Relaxed structures: Fd-3m MgCu2(111) on P63/mmc Ru(0001)

1 cell of MgCu2(111) on 3 of Ru(0001), with [1-10] along [1-100]; the film is strained by −4.7% and −4.7% in the plane and +3.2% along its normal. The learned potential PET-MAD placed the film on the substrate, for up to three pairs of terminations. DFT then relaxed up to 6 Å on each side of the interface, with the rest of the substrate held and the rest of the film rigid, and the same atoms of each slab alone.

The interface (12 Cu, 6 Mg and 18 Ru atoms), relaxed in r2SCAN+rVV10:
36
Lattice="0 4.6751 0 -4.0487 -2.3375 0 0 0 38.4" pbc="T T F"
Ru -4.048 -0.78 7.49
Ru -2.698 1.557 7.49
Ru -1.349 3.895 7.49
Ru -2.699 -1.558 9.542
Ru -1.349 0.78 9.542
Ru 0 3.117 9.542
Ru -2.7 1.557 11.693
Ru -0.001 1.557 11.693
Ru -1.35 3.895 11.693
Ru -1.347 0.78 13.845
Ru -2.7 3.115 13.842
Ru -0.002 3.112 13.845
Ru -4.034 -0.79 15.964
Ru -2.698 1.567 15.961
Ru -1.359 3.886 15.963
Ru -4.044 0.772 17.987
Ru -1.345 0.775 17.994
Ru -2.691 3.11 18.14
Cu -2.682 0.771 20.185
Cu -0.669 1.935 20.186
Cu -0.668 4.281 20.183
Mg -2.695 3.108 21.536
Cu -4.045 0.773 22.234
Mg -1.341 0.78 22.738
Cu -3.366 -0.394 24.293
Cu -3.366 1.945 24.296
Cu -1.343 3.114 24.294
Mg -1.339 0.778 25.842
Cu -2.69 3.116 26.359
Mg -4.039 0.777 26.884
Cu -4.04 -1.561 28.407
Cu -2.017 -0.392 28.408
Cu -2.017 1.945 28.407
Mg -4.041 0.776 29.913
Cu -1.341 0.779 30.462
Mg -2.692 3.115 31.046

The strained slab of Fd-3m MgCu2(111) alone (12 Cu and 6 Mg atoms), relaxed in r2SCAN+rVV10:
18
Lattice="0 4.6751 0 -4.0487 -2.3375 0 0 0 24" pbc="T T F"
Cu -0.672 -0.386 6.588
Cu -2.683 0.775 6.587
Cu -0.674 1.934 6.597
Mg -2.693 3.112 7.931
Cu -4.042 0.775 8.589
Mg -1.337 0.785 9.119
Cu -3.361 -0.386 10.636
Cu -3.363 1.951 10.636
Cu -1.339 3.121 10.637
Mg -1.341 0.776 12.173
Cu -2.692 3.114 12.689
Mg -4.041 0.775 13.214
Cu -4.042 -1.563 14.738
Cu -2.018 -0.394 14.739
Cu -2.019 1.942 14.738
Mg -4.043 0.774 16.244
Cu -1.342 0.776 16.792
Mg -2.693 3.113 17.377

The interface (12 Cu, 6 Mg and 18 Ru atoms), relaxed in r2SCAN+rVV10:
36
Lattice="0 4.6751 0 -4.0487 -2.3375 0 0 0 36" pbc="T T F"
Ru -4.048 -0.78 6.523
Ru -2.698 1.557 6.523
Ru -1.349 3.895 6.523
Ru -2.699 -1.558 8.575
Ru -1.349 0.78 8.575
Ru 0 3.117 8.575
Ru -2.7 1.557 10.726
Ru -0.001 1.557 10.726
Ru -1.35 3.895 10.726
Ru -4.045 0.777 12.877
Ru -1.345 0.775 12.881
Ru -2.694 3.114 12.88
Ru -4.041 -0.783 14.993
Ru -2.692 1.551 14.985
Ru -1.34 3.89 15.016
Ru -3.997 0.755 17.071
Ru -1.345 0.815 17.062
Ru -2.724 3.084 17.063
Mg -1.34 3.887 19.181
Cu -2.687 1.55 19.253
Mg -4.039 -0.788 19.719
Cu -2.025 0.393 21.43
Cu -4.035 1.545 21.432
Cu -2.03 2.711 21.43
Mg -4.048 -0.79 22.917
Cu -1.348 3.887 23.489
Mg -2.694 1.556 24.025
Cu -2.693 -0.788 25.56
Cu -0.671 0.381 25.56
Cu -0.671 2.72 25.56
Mg -2.695 1.548 27.048
Cu -4.045 -0.787 27.592
Mg -1.346 3.887 28.222
Cu -3.366 0.391 29.587
Cu -1.356 1.548 29.59
Cu -3.365 2.71 29.587

The strained slab of Fd-3m MgCu2(111) alone (12 Cu and 6 Mg atoms), relaxed in r2SCAN+rVV10:
18
Lattice="0 4.6751 0 -4.0487 -2.3375 0 0 0 24" pbc="T T F"
Mg -1.346 3.895 6.507
Cu -2.694 1.56 7.142
Mg -4.045 -0.779 7.688
Cu -2.024 0.384 9.216
Cu -2.023 2.724 9.221
Cu -0.001 3.892 9.215
Mg 0 1.552 10.75
Cu -1.348 3.892 11.291
Mg -2.697 1.556 11.823
Cu -2.699 -0.789 13.354
Cu -0.677 0.38 13.354
Cu -0.676 2.719 13.354
Mg -2.701 1.548 14.842
Cu -0.002 1.55 15.385
Mg -1.352 3.887 16.015
Cu -3.372 0.391 17.381
Cu -1.362 1.548 17.384
Cu -3.37 2.709 17.38

The interface (12 Cu, 6 Mg and 18 Ru atoms), relaxed in r2SCAN+rVV10:
36
Lattice="0 4.6751 0 -4.0487 -2.3375 0 0 0 38.4" pbc="T T F"
Ru -4.048 -0.78 7.434
Ru -2.698 1.557 7.434
Ru -1.349 3.895 7.434
Ru -2.699 -1.558 9.486
Ru -1.349 0.78 9.486
Ru 0 3.117 9.486
Ru -2.7 1.557 11.638
Ru -0.001 1.557 11.638
Ru -1.35 3.895 11.638
Ru -4.047 0.778 13.79
Ru -1.348 0.78 13.789
Ru -2.698 3.112 13.783
Ru -4.03 -0.791 15.897
Ru -1.365 -0.787 15.898
Ru -2.698 1.57 15.917
Ru -1.317 0.777 17.912
Ru -0.029 3.114 17.923
Ru -2.694 3.112 18.133
Mg -2.677 0.804 20.136
Cu -0.668 -0.375 20.17
Cu -0.655 1.953 20.188
Cu -2.693 -1.541 21.131
Mg -0.178 3.154 22.517
Cu -1.468 0.821 22.559
Mg -2.854 -1.519 23.62
Cu -0.822 -0.343 24.935
Cu -2.833 0.818 24.917
Cu -0.822 1.98 24.94
Mg -2.838 -1.523 26.471
Cu -0.14 3.156 27.019
Mg -1.49 0.815 27.54
Cu -1.492 3.15 29.049
Cu -3.513 -0.348 29.055
Cu -3.522 1.989 29.056
Mg -1.491 0.816 30.58
Cu -2.838 -1.52 31.041

The strained slab of Fd-3m MgCu2(111) alone (12 Cu and 6 Mg atoms), relaxed in r2SCAN+rVV10:
18
Lattice="0 4.6751 0 -4.0487 -2.3375 0 0 0 25.6" pbc="T T F"
Mg -0.157 3.149 7.006
Cu -2.188 -0.369 8.378
Cu -0.147 0.811 8.37
Cu -2.187 1.989 8.371
Mg -0.157 3.147 9.922
Cu -1.502 0.817 10.429
Mg -2.85 -1.519 10.99
Cu -0.827 -0.352 12.499
Cu -2.852 0.816 12.5
Cu -0.828 1.984 12.503
Mg -2.853 -1.525 14.009
Cu -0.154 3.154 14.556
Mg -1.505 0.813 15.077
Cu -3.528 -0.35 16.592
Cu -3.537 1.987 16.593
Cu -1.507 3.148 16.586
Mg -1.506 0.814 18.117
Cu -2.852 -1.522 18.579
